Relaxed point defects in CoNi3 (Pm-3m)

Each is one defect in a periodic cell, named by the atoms that it adds and removes. Nearby atoms may have rearranged, and its site needn't be the most stable one. Unless it was free, the lattice is the bulk crystal's, which may come from another functional.

One Ni vacancy (Co16Ni47, net moment 65.3 μB), relaxed in r2SCAN:
63
Lattice="-6.9843 -6.9843 0 0 6.9843 6.9843 -6.9843 0 -6.9843" pbc="T T T"
Ni -12.235 -5.238 -6.97
Ni -12.235 -6.97 -5.238
Ni -10.489 -5.238 -5.238
Ni -12.235 -3.507 -5.238
Ni -8.73 -3.492 -5.238
Ni -6.984 -1.736 -5.238
Ni -12.235 -5.238 -3.507
Ni -8.73 -5.238 -3.492
Co -10.48 -3.494 -3.494
Co -6.984 -3.492 -3.492
Ni -8.727 -1.741 -3.493
Ni -5.242 -1.741 -3.493
Co -6.984 0.033 -3.525
Co -3.496 0.002 -3.494
Ni -8.727 0.001 -1.751
Ni -5.242 0.001 -1.751
Ni -6.984 1.746 -1.756
Ni -5.242 3.491 -1.751
Ni -6.984 -5.238 -1.736
Ni -8.727 -3.493 -1.741
Ni -5.242 -3.493 -1.741
Ni -10.476 -1.746 -1.746
Ni -6.984 -1.746 -1.746
Ni -3.492 -1.746 -1.746
Ni -1.742 0.001 -1.741
Ni -3.492 1.746 -1.746
Co -6.984 -3.525 0.033
Co -3.496 -3.494 0.002
Ni -8.727 -1.751 0.001
Ni -5.242 -1.751 0.001
Ni -1.742 -1.741 0.001
Co -10.48 0.002 0.002
Co -6.984 0 0
Co -3.488 0.002 0.002
Co 0 0.033 0.033
Ni -8.73 1.746 -0.001
Ni -5.238 1.746 -0.001
Ni -1.734 1.746 0.015
Co -6.984 3.492 0
Co -3.488 3.491 0.002
Ni -5.242 5.243 0.001
Ni -6.984 -1.756 1.746
Ni -3.492 -1.746 1.746
Ni -8.73 -0.001 1.746
Ni -5.238 -0.001 1.746
Ni -1.734 0.015 1.746
Ni -6.984 1.746 1.746
Ni -3.48 1.746 1.746
Ni -5.238 3.493 1.746
Ni -1.734 3.478 1.746
Ni -3.492 5.238 1.746
Ni -5.242 -1.751 3.491
Co -6.984 0 3.492
Co -3.488 0.002 3.491
Ni -5.238 1.746 3.493
Ni -1.734 1.746 3.478
Co -3.488 3.491 3.491
Co 0 3.459 3.459
Ni -1.742 5.233 3.491
Ni -5.242 0.001 5.243
Ni -3.492 1.746 5.238
Ni -1.742 3.491 5.233
Ni 0 5.238 5.238
